Relaxed structures: amorphous SiO2/HfO2 with an oxide layer of 75% Ca and 25% Al

Each slab has the added oxide between SiO2 below and HfO2 above. Learned potentials melted, quenched and relaxed it. DFT then relaxed only its middle, for up to 12 steps.

A slab (Al2Ca6Hf24O105Si24), relaxed in r2SCAN:
161
Lattice="10.5 0 0 0 10.5 0 0 0 29" pbc="T T F"
O 7.79 6.24 5.464
O 4.939 6.402 5.515
O 10.41 6.859 5.454
O 6.233 4.165 5.689
O 9.533 4.225 5.794
O 2.525 7.428 5.838
O 0.733 9.463 5.825
O 2.498 0.951 6.004
Si 6.339 5.727 6.019
Si 9.263 5.832 6.046
O 10.414 1.648 6.11
O 7.831 2.153 6.085
O 5.089 1.95 6.248
Si 0.988 7.881 6.174
Si 1.001 0.464 6.452
Si 9.294 2.764 6.52
Si 6.422 2.822 6.556
Si 3.802 6.824 6.631
Si 3.625 1.691 6.915
O 2.949 3.075 7.402
O 6.349 5.993 7.625
O 4.55 7.909 7.596
O 3.467 5.588 7.664
O 9.305 6.053 7.67
O 0.857 7.606 7.777
O 1.061 4.887 8.013
O 0.977 0.293 8.057
O 3.947 0.714 8.149
O 9.174 3.035 8.143
O 6.599 3.22 8.143
O 7.126 8.416 8.1
Si 2.572 4.368 8.276
Si 5.906 7.375 8.331
Si 0.24 6.236 8.406
O 9.079 9.995 8.789
O 6.504 0.295 8.894
Si 7.905 3.385 9.12
Si 7.565 9.588 9.119
Si 0.053 10.431 9.338
Si 4.976 0.69 9.404
O 2.861 4.278 9.87
O 5.631 7.143 9.909
O 7.962 4.8 9.961
O 0.036 6.468 9.959
O 10.451 1.353 10.12
O 4.88 2.033 10.209
O 7.922 2.313 10.349
O 4.528 9.923 10.332
O 0.592 9.391 10.434
O 7.456 8.909 10.635
Si 6.424 7.768 11.172
Si 2.298 4.271 11.377
O 1.223 3.102 11.55
Si 8.077 5.206 11.537
Si 0.258 6.429 11.543
Si 0.449 1.707 11.594
O 2.703 8.605 11.654
O 1.652 5.671 11.834
Si 4.094 9.387 11.771
O 7.149 6.485 11.885
Si 8.116 2.271 11.953
Ca 5.402 2.961 11.959
Si 1.195 9.188 12.026
O 9.553 5.49 12.098
O 1.337 0.488 12.181
O 5.377 8.429 12.241
O 0.224 7.831 12.285
O 7.631 3.858 12.401
O 9.611 2.015 12.492
O 3.439 3.991 12.495
O 7.023 1.369 12.627
O 3.952 0.003 12.956
O 1.434 9.322 13.754
Al 2.458 0.25 13.981
Al 3.264 3.172 14.027
Ca 5.953 0.201 14.098
O 4.834 2.429 14.148
O 1.974 2.011 14.27
Ca 8.433 3.582 15.4
Ca 1.078 8.071 15.539
O 3.192 3.906 15.63
O 3.102 10.363 15.613
O 6.807 9.335 15.724
O 9.893 1.968 15.841
O 9.507 8.648 15.76
O 10.41 4.684 15.908
O 6.761 1.629 15.977
Hf 1.048 2.921 15.959
Hf 5.258 3.026 16.037
O 6.465 4.579 15.965
Si 8.053 8.543 16.385
Ca 10.12 0.223 17.244
O 7.762 7.143 17.197
O 1.616 1.506 17.347
Hf 6.402 0.252 17.436
O 4.631 1.513 17.415
Hf 3.046 0.014 17.567
Ca 3.115 5.192 17.626
O 1.374 9.287 17.581
O 1.375 6.617 17.718
O 1.285 3.875 17.837
O 8.385 4.263 17.814
O 4.859 9.482 17.789
O 8.169 9.586 17.753
O 4.97 3.965 17.87
Hf 10.274 5.222 17.928
O 4.786 6.6 17.946
Hf 6.496 5.405 17.999
O 6.809 1.581 18.914
O 9.976 1.645 19.041
O 9.83 6.811 19.133
Hf 1.11 8.075 19.168
Hf 1.372 2.475 19.289
Hf 4.727 2.59 19.312
Hf 8.382 2.845 19.32
Hf 5.001 8.073 19.261
Hf 8.27 8.099 19.295
O 3.077 1.275 19.427
O 6.741 6.771 19.53
O 3.051 8.78 19.629
O 3.108 3.871 19.736
O 10.063 9.254 19.745
O 6.582 4.039 19.755
O 10.141 4.096 19.754
O 6.572 9.32 19.77
O 1.337 2.808 21.388
O 4.835 2.807 21.388
O 8.335 2.808 21.389
O 1.334 8.058 21.389
O 4.836 8.058 21.391
O 8.335 8.058 21.391
O 1.337 0.083 21.584
O 4.838 0.082 21.584
O 8.335 0.082 21.588
O 1.339 5.333 21.581
O 4.835 5.332 21.584
O 8.336 5.331 21.588
Hf 3.087 4.218 21.873
Hf 6.585 4.219 21.873
Hf 10.087 4.219 21.872
Hf 3.086 9.47 21.873
Hf 6.586 9.469 21.878
Hf 10.086 9.468 21.876
Hf 1.337 1.555 22.971
Hf 4.837 1.553 22.971
Hf 8.336 1.554 22.973
Hf 1.338 6.803 22.971
Hf 4.836 6.803 22.974
Hf 8.337 6.803 22.974
O 3.086 2.847 23.344
O 6.582 2.846 23.343
O 10.087 2.845 23.342
O 3.082 8.097 23.343
O 6.586 8.096 23.349
O 10.086 8.093 23.346
O 3.088 0.407 23.398
O 6.585 0.406 23.402
O 10.087 0.406 23.398
O 3.087 5.656 23.4
O 6.585 5.657 23.398
O 10.089 5.654 23.397

A slab (Al2Ca6Hf24O105Si24), relaxed in r2SCAN:
161
Lattice="10.5 0 0 0 10.5 0 0 0 28" pbc="T T F"
O 8.519 3.264 5.143
O 7.074 5.351 5.072
O 4.987 6.878 5.232
O 9.658 9.838 5.264
O 0.181 1.954 5.412
O 0.359 4.674 5.424
O 10.15 7.222 5.435
O 5.812 2.971 5.511
O 3.707 4.437 5.547
O 2.232 6.563 5.502
O 7.643 7.976 5.513
Si 7.146 3.866 5.741
Si 6.57 6.749 5.723
Si 9.993 3.36 5.835
Si 3.713 6.039 5.895
Si 9.18 8.419 5.94
Si 0.732 6.16 6.004
Si 0.029 0.477 6.063
O 3.584 1.677 6.155
Si 4.358 3.107 6.244
O 1.559 10.446 6.272
Si 2.772 0.63 7.114
O 6.54 6.491 7.311
O 9.819 3.483 7.446
O 7.267 3.893 7.365
O 9.779 0.637 7.508
O 3.912 6.239 7.499
O 0.684 6.24 7.634
O 9.44 8.628 7.559
O 3.672 9.899 7.715
O 4.418 3.445 7.814
O 2.139 1.494 8.342
Si 8.556 4.02 8.32
Si 5.299 6.483 8.323
O 8.817 5.601 8.643
Si 9.726 9.904 8.584
O 5.186 7.985 8.916
Si 10.249 6.289 9
Si 4.484 9.421 9.081
O 8.253 10.17 9.11
Si 4.503 3.941 9.351
O 5.444 5.337 9.448
O 0.603 9.998 9.413
O 8.153 3.192 9.65
Si 1.21 1.043 9.709
O 5.702 10.348 9.744
O 2.986 4.317 9.788
O 9.776 7.582 9.915
O 10.246 1.788 9.997
O 0.577 5.364 10.093
O 2.764 6.869 10.327
O 3.373 9.369 10.274
Si 7.24 10.145 10.319
O 5.211 3.025 10.427
Si 2.152 5.393 10.64
Si 8.883 2.17 10.755
O 2.059 1.226 10.997
O 7.522 8.699 11.012
O 7.777 0.961 11.17
Si 8.825 7.726 11.295
Si 3.122 8.119 11.28
Ca 6.913 4.309 11.455
Ca 4.068 1.482 11.58
O 8.441 6.267 11.857
O 8.981 3.118 12.025
O 4.517 7.857 12.082
O 2.04 5.154 12.207
O 9.782 8.614 12.309
Ca 10.308 4.798 12.447
O 1.949 8.308 12.397
O 4.955 10.381 12.818
O 6.269 2.907 13.202
Si 5.17 8.856 13.236
Si 0.559 8.371 13.266
O 3.659 2.697 13.594
O 4.967 5.214 13.742
O 6.713 8.727 13.69
Si 5.018 3.617 13.885
O 0.341 6.877 13.929
Ca 6.606 0.753 14.103
Ca 2.77 6.06 14.198
O 0.768 9.365 14.509
Ca 6.635 6.694 14.601
O 4.376 8.236 14.572
O 0.872 4.613 15.039
O 8.465 5.312 15.026
Al 3.651 1.948 15.209
Al 10.134 5.874 15.171
O 4.553 0.49 15.494
O 4.984 3.239 15.52
O 2.531 7.755 16.311
O 2.451 2.409 16.39
Hf 4.268 9.153 16.357
O 6.995 0.612 16.508
O 9.55 8.105 16.52
Hf 0.929 9.183 16.504
O 6.312 5.713 16.742
O 6.384 8.468 16.674
O 9.923 0.141 16.821
Hf 8.191 4.53 16.932
O 3.015 5.143 16.857
O 10.086 5.637 16.925
O 2.587 10.257 16.899
Hf 1.177 4.077 17.022
O 9.615 3.101 17.145
Hf 8.13 9.547 17.111
Hf 4.862 4.26 17.288
O 6.792 3.267 17.636
Hf 2.788 1.313 18.229
Hf 6.224 1.411 18.212
Hf 2.735 6.789 18.18
O 4.408 7.994 18.152
Hf 10.042 1.483 18.329
O 4.436 2.635 18.305
Hf 6.25 7.099 18.285
O 1.035 8.027 18.322
Hf 9.803 7.023 18.37
O 1.22 2.682 18.517
O 8.057 8.177 18.641
O 4.648 0.185 18.66
O 1.185 5.44 18.748
O 8.147 5.575 18.68
O 1.07 0.226 18.837
O 8.109 0.45 18.759
O 4.683 5.591 18.812
O 2.855 1.444 20.414
O 6.36 1.44 20.413
O 9.858 1.443 20.417
O 2.855 6.694 20.415
O 6.36 6.691 20.41
O 9.861 6.692 20.411
O 2.858 4.165 20.61
O 6.358 4.163 20.604
O 9.859 4.164 20.612
O 2.857 9.416 20.612
O 6.359 9.412 20.607
O 9.857 9.415 20.607
Hf 1.107 0.03 20.899
Hf 4.609 0.028 20.896
Hf 8.108 0.03 20.897
Hf 1.109 5.28 20.899
Hf 4.609 5.279 20.895
Hf 8.109 5.278 20.893
Hf 2.858 2.692 21.999
Hf 6.358 2.693 21.996
Hf 9.858 2.692 22.003
Hf 2.857 7.943 22
Hf 6.359 7.941 21.996
Hf 9.857 7.941 21.997
O 1.108 1.398 22.374
O 4.608 1.396 22.368
O 8.109 1.397 22.373
O 1.109 3.84 22.426
O 4.609 3.838 22.422
O 8.104 3.84 22.423
O 1.106 6.647 22.373
O 4.61 6.645 22.369
O 8.109 6.647 22.366
O 1.105 9.09 22.424
O 4.609 9.087 22.423
O 8.107 9.089 22.424

A slab (Al2Ca6Hf24O105Si24), relaxed in r2SCAN:
161
Lattice="10.5 0 0 0 10.5 0 0 0 28" pbc="T T F"
O 1.726 0.815 5.034
O 8.563 4.352 5.088
O 4.494 1.259 5.233
O 8.873 7.211 5.167
O 9.904 9.843 5.155
O 7.326 1.817 5.358
O 9.898 2.016 5.392
O 2.766 3.223 5.415
O 5.592 3.574 5.639
Si 0.227 0.651 5.696
Si 2.967 1.622 5.726
Si 8.208 5.837 5.744
O 6.58 5.995 5.696
Si 8.563 2.838 5.773
Si 5.797 2.002 5.901
O 1.761 5.754 5.92
Si 9.53 8.482 5.983
Si 2.728 4.519 6.369
Si 5.654 4.928 6.505
O 0.451 7.987 6.537
O 4.114 5.325 6.63
Si 1.43 6.865 7.071
O 8.553 8.902 7.196
O 0.432 0.506 7.312
O 2.876 1.287 7.32
O 8.64 5.703 7.314
O 8.455 3.114 7.387
O 5.712 1.647 7.472
O 2.737 7.598 7.701
O 2.188 3.916 7.784
O 6.353 4.644 7.951
Si 7.969 4.474 8.161
Si 1.719 0.686 8.295
O 0.811 6.047 8.323
O 6.681 10.021 8.614
Si 8.082 9.222 8.694
Si 6.116 1.012 8.939
Si 1.723 4.894 9.01
O 1.859 9.856 9.15
Si 3.368 7.222 9.186
O 4.933 7.584 9.174
O 9.213 10.199 9.329
O 1.665 1.831 9.416
O 3.135 5.598 9.493
O 7.656 7.896 9.514
O 8.257 4.529 9.721
O 7.47 1.563 9.82
O 4.937 1.231 9.973
Si 6.207 7.569 10.211
Si 8.85 0.912 10.339
O 1.114 4.112 10.274
O 2.532 7.884 10.413
O 9.936 2.054 10.621
Ca 4.09 3.244 10.639
Si 0.982 2.514 10.7
O 6.292 6.056 10.731
Si 1.762 9.294 10.664
Si 7.168 4.706 10.945
O 6.188 3.486 11.136
O 0.229 8.936 11.166
O 5.932 8.657 11.366
O 8.671 0.138 11.794
O 2.311 10.141 11.896
O 1.829 2.206 11.997
Ca 6.189 1.284 12.124
O 8.068 4.927 12.271
Si 9.68 9.43 12.316
O 4.266 2.405 12.739
O 8.761 8.17 12.741
Al 3.078 1.015 12.842
O 3.927 7.497 12.786
Si 5.049 8.649 12.768
O 4.565 10.249 12.916
Ca 1.911 8.058 13.501
O 0.054 9.834 13.63
Si 7.525 4.838 13.785
O 5.939 4.608 13.996
O 0.068 6.736 14.143
Si 9.115 7.389 14.131
O 5.954 8.41 14.08
O 6.278 1.628 14.469
O 8.409 3.679 14.499
O 8.007 6.24 14.483
Hf 4.727 3.017 14.644
O 3.122 1.302 14.786
Ca 4.784 6.562 14.867
Ca 5.021 10.135 15.183
O 3.396 4.358 15.327
O 3.11 8.492 15.312
Al 9.956 9.997 15.281
O 8.964 8.483 15.388
O 8.947 0.822 15.555
Ca 10.031 4.927 15.672
Hf 7.77 2.322 15.826
O 5.969 3.092 16.507
O 0.758 10.096 16.53
Hf 2.32 1.245 16.713
O 1.101 3.031 16.695
O 6.243 6.626 16.735
O 6.514 9.618 16.831
O 1.25 6.398 16.89
O 3.701 6.383 16.939
O 8.939 3.388 17.135
Hf 7.686 7.906 17.07
Hf 2.606 4.608 17.18
O 8.994 6.224 17.238
Hf 2.662 8.102 17.158
O 3.663 10.318 17.296
O 3.551 2.594 17.442
O 9.246 8.479 18.314
Hf 10.348 2.809 18.367
Hf 5.317 3.103 18.419
Hf 5.185 6.374 18.419
Hf 10.464 6.657 18.415
Hf 5.349 9.839 18.417
Hf 10.379 10.098 18.489
O 9.23 1.132 18.574
O 4.093 8.178 18.591
O 1.331 1.194 18.725
O 3.932 4.689 18.69
O 0.922 4.692 18.816
O 1.271 8.306 18.818
O 6.076 1.23 18.86
O 6.462 4.719 18.933
O 6.603 8.105 18.913
O 0.054 2.96 20.542
O 5.304 2.96 20.548
O 0.052 6.461 20.544
O 5.302 6.462 20.548
O 0.052 9.959 20.543
O 5.301 9.961 20.549
O 2.583 2.961 20.742
O 7.831 2.961 20.745
O 2.581 6.46 20.742
O 7.83 6.464 20.746
O 2.58 9.961 20.743
O 7.829 9.962 20.746
Hf 1.469 1.211 21.026
Hf 6.718 1.212 21.034
Hf 1.47 4.709 21.027
Hf 6.72 4.712 21.032
Hf 1.468 8.21 21.027
Hf 6.716 8.212 21.035
Hf 4.055 2.959 22.132
Hf 9.307 2.961 22.13
Hf 4.053 6.459 22.133
Hf 9.306 6.461 22.13
Hf 4.052 9.96 22.133
Hf 9.305 9.96 22.13
O 0.1 1.212 22.498
O 5.349 1.21 22.505
O 0.101 4.708 22.498
O 5.35 4.71 22.503
O 0.1 8.211 22.501
O 5.348 8.21 22.508
O 2.908 1.211 22.555
O 8.16 1.212 22.559
O 2.909 4.71 22.556
O 8.161 4.713 22.558
O 2.908 8.21 22.555
O 8.161 8.213 22.559

A slab (Al2Ca6Hf24O105Si24), relaxed in r2SCAN:
161
Lattice="10.5 0 0 0 10.5 0 0 0 28" pbc="T T F"
O 9.453 1.031 5.284
O 2.692 1.472 5.297
O 0.976 9.902 5.277
O 3.265 4.152 5.519
O 4.354 6.725 5.543
O 9.105 8.671 5.483
O 3.424 9.337 5.47
O 8.498 3.562 5.666
Si 9.963 10.041 5.796
O 0.69 3.065 5.915
Si 2.359 10.477 5.892
Si 2.338 2.895 6.047
O 5.934 4.643 5.954
O 8.193 6.123 6.01
Si 9.647 2.476 6.079
Si 4.397 5.188 6.157
Si 4.208 8.184 6.29
Si 7.524 4.675 6.394
Si 8.807 7.499 6.616
O 5.645 8.907 6.568
O 9.979 10.101 7.418
O 2.252 0.192 7.524
O 10.143 7.243 7.479
O 9.347 2.107 7.642
O 2.799 2.696 7.604
O 3.351 7.867 7.643
O 3.961 5.355 7.726
O 7.769 8.031 7.723
O 7.481 0.161 7.77
Si 6.704 9.219 7.753
O 7.533 4.379 7.981
Si 9.003 0.622 8.2
Si 2.952 1.328 8.468
Si 3.072 6.487 8.478
O 1.5 6.109 8.611
O 4.458 0.77 8.732
Si 0.204 6.984 8.931
O 5.998 9.218 9.226
Si 7.647 4.18 9.59
O 0.686 8.339 9.688
O 9.217 0.517 9.796
O 2.183 1.431 9.877
O 9.061 3.431 9.943
O 9.664 6.215 9.851
Si 5 10.291 9.887
O 6.417 3.192 10.02
O 3.586 6.778 9.991
O 7.532 5.481 10.542
O 3.926 9.402 10.694
O 3.897 3.095 10.822
O 5.555 0.888 10.973
O 1.142 3.533 11.003
Si 5.398 2.548 11.067
Si 2.393 2.444 11.153
Si 10.033 3.422 11.23
Si 3.677 7.867 11.171
Si 8.887 6.199 11.341
Si 0.651 8.428 11.297
Si 9.418 0.386 11.415
O 0.285 9.959 11.725
O 10.08 7.396 11.947
O 2.172 8.037 11.891
O 9.804 1.944 11.981
O 5.01 7.436 12.012
O 9.544 4.771 12.089
O 8.218 10.207 12.184
O 7.794 6.902 12.493
O 2.435 1.8 12.581
O 5.858 2.692 12.635
Si 6.214 6.806 12.952
Ca 6.202 0.238 13.161
O 5.954 5.235 13.228
Si 6.084 3.758 13.882
Ca 0.922 1.712 14.127
O 6.138 7.712 14.302
Ca 9.395 5.135 14.421
O 3.348 7.266 14.424
Ca 1.501 8.474 14.385
Ca 8.773 8.991 14.397
O 7.569 3.383 14.478
O 7.623 0.358 14.767
Al 4.572 8.38 14.914
O 4.825 10.11 14.893
O 0.215 10.269 14.931
O 4.945 3.614 14.991
O 0.562 3.734 14.961
Ca 2.838 5.131 14.955
O 10.401 7.073 14.978
Al 7.906 1.884 15.422
O 9.324 1.911 16.474
O 9.408 5.188 16.731
O 4.187 8.465 16.694
O 1.396 1.704 16.805
O 6.719 1.88 16.76
O 1.482 5.325 16.841
O 4.132 5.321 16.832
O 1.438 8.698 16.783
O 9.353 8.775 16.764
O 4.221 1.743 16.863
O 6.651 5.264 16.905
O 6.614 8.66 16.933
Hf 5.321 10.477 16.934
Hf 0.212 3.53 16.997
Hf 0.046 6.998 17.018
Hf 0.162 10.432 16.962
Hf 5.289 3.526 17.123
Hf 5.432 6.912 17.378
Hf 2.772 1.693 18.323
Hf 8.03 8.807 18.34
O 9.179 0.106 18.441
Hf 8.027 1.781 18.404
Hf 8.071 5.199 18.355
Hf 2.751 5.26 18.414
Hf 2.746 8.672 18.352
O 3.911 10.365 18.401
O 9.192 3.451 18.538
O 9.117 6.99 18.506
O 3.879 3.504 18.579
O 6.626 0.063 18.724
O 1.391 3.498 18.751
O 6.615 3.471 18.801
O 1.367 7.004 18.793
O 3.944 6.984 18.751
O 1.407 10.441 18.759
O 6.676 6.963 18.899
O 2.529 1.74 20.478
O 7.779 1.74 20.48
O 2.528 5.234 20.476
O 7.778 5.236 20.481
O 2.527 8.739 20.474
O 7.776 8.738 20.479
O 0.001 1.743 20.675
O 5.25 1.735 20.668
O 5.25 5.232 20.673
O 10.499 5.238 20.672
O 5.249 8.734 20.67
O 10.499 8.739 20.674
Hf 1.118 3.491 20.962
Hf 6.368 3.484 20.961
Hf 1.113 6.988 20.958
Hf 6.364 6.984 20.962
Hf 1.115 10.49 20.96
Hf 6.366 10.486 20.961
Hf 3.783 1.734 22.062
Hf 9.031 1.739 22.065
Hf 3.779 5.232 22.062
Hf 9.031 5.237 22.065
Hf 3.777 8.733 22.059
Hf 9.027 8.737 22.064
O 2.487 3.488 22.438
O 7.736 3.488 22.438
O 2.483 6.989 22.429
O 7.733 6.991 22.436
O 2.485 10.485 22.433
O 7.734 10.488 22.436
O 4.929 3.481 22.487
O 10.179 3.491 22.491
O 4.924 6.982 22.486
O 10.175 6.987 22.487
O 4.926 10.484 22.483
O 10.176 10.49 22.486

A slab (Al2Ca6Hf24O105Si24), relaxed in r2SCAN:
161
Lattice="10.5 0 0 0 10.5 0 0 0 29" pbc="T T F"
O 9.097 1.572 5.45
O 8.231 4.339 5.538
O 7.171 6.848 5.54
O 8.261 9.441 5.595
O 0.413 10.182 5.839
Si 9.341 0.075 6.101
Si 8.939 3.014 6.241
O 5.529 4.785 6.21
Si 7.1 5.345 6.22
Si 7.196 8.347 6.227
O 5.653 8.899 6.245
O 3.192 10.084 6.191
O 5.599 0.946 6.424
O 2.897 3.779 6.663
O 10.487 3.394 6.752
Si 4.717 10.113 6.811
Si 1.708 10.411 6.822
O 1.726 1.472 7.261
O 7.702 2.66 7.265
Si 1.526 3.075 7.326
Si 4.393 4.19 7.268
Si 6.295 1.896 7.562
O 9.164 0.213 7.718
O 7.541 5.536 7.78
O 7.702 8.119 7.757
O 5.116 2.912 7.964
O 1.435 9.415 8.079
O 4.487 10.1 8.42
O 4.138 5.215 8.501
Si 7.386 6.855 8.723
O 6.744 0.899 8.754
O 1.603 3.578 8.86
Si 8.28 0.438 9.039
O 5.848 6.997 9.222
Si 4.774 5.955 9.74
Si 1.549 9.826 9.688
Si 4.327 0.236 9.889
O 0.813 6.643 9.943
O 8.535 6.673 9.859
O 2.709 0.421 10
O 8.917 1.614 9.953
O 7.83 9.707 10.097
O 0.136 10.329 10.239
Si 0.938 3.656 10.349
O 10.047 4.495 10.335
O 3.553 6.768 10.328
O 4.843 1.659 10.503
Si 9.881 6.105 10.597
O 5.553 5.007 10.754
Si 2.09 7.116 10.805
O 2.024 8.715 10.779
O 5.053 9.627 10.818
Si 10.017 1.12 11.037
O 0.673 2.239 11.072
O 2.051 4.311 11.331
Si 6.671 9.629 11.302
Si 5.567 1.694 11.971
O 6.716 0.585 12.07
O 9.897 6.523 12.132
O 6.209 3.111 12.322
Si 5.65 4.623 12.314
O 6.763 8.438 12.307
O 2.171 6.605 12.373
O 9.413 0.806 12.485
Si 2.55 5.024 12.687
O 4.103 4.65 12.861
O 4.397 1.417 13.094
Ca 8.084 7.07 13.229
O 0.812 9.77 13.206
Ca 2.913 10.112 13.202
O 6.557 5.485 13.264
Si 9.899 10.332 13.734
Ca 0.671 7.643 13.828
O 1.907 4.65 14.105
O 8.955 9.08 14.134
Al 3.879 2.317 14.493
O 2.739 8.364 14.599
O 2.433 1.496 14.891
O 10.091 0.71 15.092
O 4.806 3.374 15.392
Ca 6.229 5.242 15.45
Ca 6.967 8.942 15.548
O 0.188 6.38 15.619
O 7.866 6.858 15.63
Al 0.947 1.509 15.792
Si 3.731 8.368 15.826
O 4.715 7.049 15.907
O 4.614 9.766 15.916
Hf 1.412 4.913 16.036
O 0.475 3.17 16.228
Hf 9.229 6.809 17.064
O 0.921 0.823 17.446
O 8.339 4.704 17.354
O 3.057 8.262 17.352
O 8.3 8.815 17.356
O 2.879 4.981 17.493
O 6.068 1.224 17.638
Ca 4.755 3.191 17.578
O 5.758 5.177 17.704
O 0.266 8.354 17.724
O 8.831 1.524 17.769
O 0.274 5.201 17.84
O 5.691 8.479 17.927
Hf 9.683 3.363 17.978
Hf 4.563 6.745 18.043
Hf 9.725 10.143 17.992
Hf 4.635 10.36 18.008
O 3.429 1.59 18.076
O 8.29 6.743 18.973
Hf 1.767 8.369 19.119
Hf 1.904 1.191 19.198
Hf 7.26 1.5 19.238
Hf 7.157 4.963 19.185
Hf 7.208 8.476 19.242
Hf 1.716 5.186 19.256
O 3.062 9.977 19.342
O 0.886 3.146 19.442
O 3.079 6.731 19.419
O 8.374 10.18 19.51
O 8.449 3.323 19.559
O 5.907 3.202 19.651
O 5.849 6.688 19.737
O 0.527 10.145 19.67
O 5.837 10.279 19.721
O 0.604 6.74 19.794
O 1.766 1.446 21.348
O 1.768 4.949 21.349
O 7.018 1.453 21.355
O 7.018 4.944 21.354
O 1.767 8.447 21.353
O 7.017 8.448 21.354
O 4.49 1.449 21.544
O 9.739 1.447 21.543
O 4.49 4.947 21.547
O 9.74 4.949 21.546
O 4.491 8.447 21.548
O 9.739 8.448 21.547
Hf 0.354 3.198 21.83
Hf 5.607 3.198 21.84
Hf 0.355 6.699 21.835
Hf 5.604 6.697 21.837
Hf 0.355 10.198 21.834
Hf 5.605 10.199 21.835
Hf 3.018 1.446 22.933
Hf 8.271 1.447 22.938
Hf 3.018 4.946 22.936
Hf 8.27 4.947 22.939
Hf 3.019 8.446 22.937
Hf 8.269 8.447 22.937
O 1.724 3.199 23.303
O 6.975 3.201 23.317
O 1.724 6.698 23.31
O 6.975 6.699 23.31
O 1.724 10.202 23.308
O 6.975 10.201 23.308
O 4.165 3.195 23.362
O 9.418 3.196 23.358
O 4.166 6.696 23.361
O 9.417 6.697 23.361
O 4.165 10.197 23.359
O 9.417 10.198 23.361

A slab (Al2Ca6Hf24O105Si24), relaxed in r2SCAN:
161
Lattice="10.5 0 0 0 10.5 0 0 0 29" pbc="T T F"
O 8.393 4.509 5.322
O 8.244 7.063 5.312
O 7.973 9.884 5.397
O 0.347 5.81 5.533
O 7.394 2.097 5.664
O 5.726 4.216 5.797
O 3.001 4.612 5.826
Si 9.213 5.822 5.848
O 9.852 1.128 6
Si 7.237 3.66 6.101
Si 8.248 0.815 6.173
O 0.649 3.451 6.244
Si 8.273 8.459 6.154
Si 1.443 4.853 6.337
O 4.195 2.248 6.433
Si 4.308 3.884 6.52
O 9.821 8.393 6.59
Si 0.405 1.994 6.88
O 1.873 1.411 7.131
O 1.326 9.439 7.4
Si 3.43 1.327 7.521
O 9.158 5.789 7.475
O 7.431 8.527 7.569
O 3.8 10.243 7.625
O 7.784 0.582 7.727
O 7.485 3.846 7.714
O 1.698 5.361 7.867
Si 0.031 8.687 7.993
O 4.382 4.26 8.124
O 3.086 7.684 8.188
Si 2.68 9.255 8.248
O 10.147 2.132 8.276
Si 8.338 4.94 8.572
Si 7.905 9.722 8.607
Si 1.965 6.646 8.806
O 0.535 7.417 8.863
O 9.495 9.501 8.937
O 3.798 1.893 8.993
Si 4.429 3.328 9.451
O 9.203 4.064 9.597
O 7.603 5.942 9.616
Si 10.134 2.793 9.717
O 2.41 9.646 9.794
O 7.07 9.833 9.953
O 5.801 3.467 10.326
O 2.035 5.983 10.289
O 0.97 3.401 10.401
O 3.438 3.866 10.581
O 9.513 1.752 10.773
Si 2.039 4.493 10.941
Si 7.925 6.32 11.211
O 8.273 7.924 11.268
Si 2.019 9.557 11.37
Si 7.39 9.275 11.471
O 0.489 10.091 11.493
O 9.271 5.625 11.763
Si 9.835 0.619 11.938
O 4.924 1.797 11.97
Si 5.603 3.262 11.958
O 2.204 8.135 12.048
O 6.653 5.993 12.153
O 8.408 10.378 12.187
O 3.064 10.492 12.197
O 6.108 9.132 12.339
O 1.906 4.689 12.543
Ca 9.286 3.564 12.604
Ca 0.504 6.731 12.637
O 6.973 3.299 12.8
Si 3.901 1.109 13.02
O 4.618 4.205 12.967
O 10.185 1.487 13.211
Ca 4.27 8.554 13.213
O 2.854 2.156 13.651
Al 2.993 3.87 13.721
Hf 6.177 5.31 14.041
O 4.837 0.388 14.103
Ca 7.126 1.262 14.22
O 10.392 4.913 14.41
O 4.935 6.766 14.611
O 1.088 7.311 14.738
O 8.662 3.004 14.898
O 7.956 5.634 14.867
Si 9.015 4.508 15.27
Ca 10.339 1.472 15.414
O 2.514 4.306 15.43
O 3.477 8.837 15.55
O 8.497 0.035 15.64
O 5.752 4.202 15.638
Hf 0.947 5.647 16.039
Al 4.204 7.306 16.071
Ca 4.389 0.304 16.221
Hf 1.597 8.497 16.175
O 6.479 1.584 16.521
O 0.946 10.299 16.518
O 3.843 2.343 16.706
O 9.726 4.626 16.742
O 2.696 6.75 16.866
Si 2.713 3.503 16.979
O 1.352 2.439 17.101
O 0.248 7.318 17.201
Hf 5.713 3.241 17.331
Hf 7.905 0.39 17.377
O 4.921 7.396 17.636
O 9.53 1.605 17.835
O 1.564 4.625 17.796
O 5.907 9.967 17.813
O 3.921 4.365 17.886
O 7.496 3.744 18.237
O 7.899 6.596 18.233
Hf 1.097 0.694 18.363
O 8.259 9.076 18.445
O 3.036 0.169 18.466
Hf 10.396 3.553 18.455
Hf 9.607 7.551 18.78
Hf 6.458 7.978 18.759
Hf 3.567 6.076 18.878
Hf 4.803 0.361 19.319
O 5.453 2.174 19.339
O 0.318 9.587 19.315
O 9.854 5.433 19.369
Hf 7.814 5.003 19.641
O 5.52 6.017 19.604
O 0.807 2.257 19.718
O 1.975 6.457 19.932
O 5.721 9.216 20.136
O 7.503 6.812 20.717
O 9.793 7.746 20.856
O 9.081 3.688 20.986
O 4.111 4.144 21.246
Hf 0.036 9.674 21.32
O 4.128 0.765 21.405
O 6.741 0.763 21.355
O 9.448 0.867 21.383
O 6.639 4.21 21.364
O 4.178 7.614 21.37
O 1.356 4.237 21.588
Hf 0.687 6.234 21.571
Hf 5.618 2.491 21.741
Hf 0.286 2.435 21.848
Hf 5.724 6.024 21.771
O 1.428 0.578 21.913
O 1.45 8.182 22.118
Hf 5.525 9.704 22.084
Hf 8.299 7.446 22.443
O 6.324 7.973 22.573
Hf 8.21 4.138 22.767
O 9.603 5.87 22.779
Hf 8.078 0.825 22.919
Hf 2.904 4.24 22.891
O 9.038 9.345 22.882
Hf 3.144 7.587 23.028
Hf 3.004 0.961 23.052
O 6.972 2.577 23.249
O 4.251 2.561 23.282
O 7.173 5.812 23.269
O 4.329 5.852 23.29
O 1.875 5.996 23.332
O 9.447 2.494 23.401
O 1.773 2.57 23.453
O 3.705 9.542 23.476
O 6.462 10.381 23.659
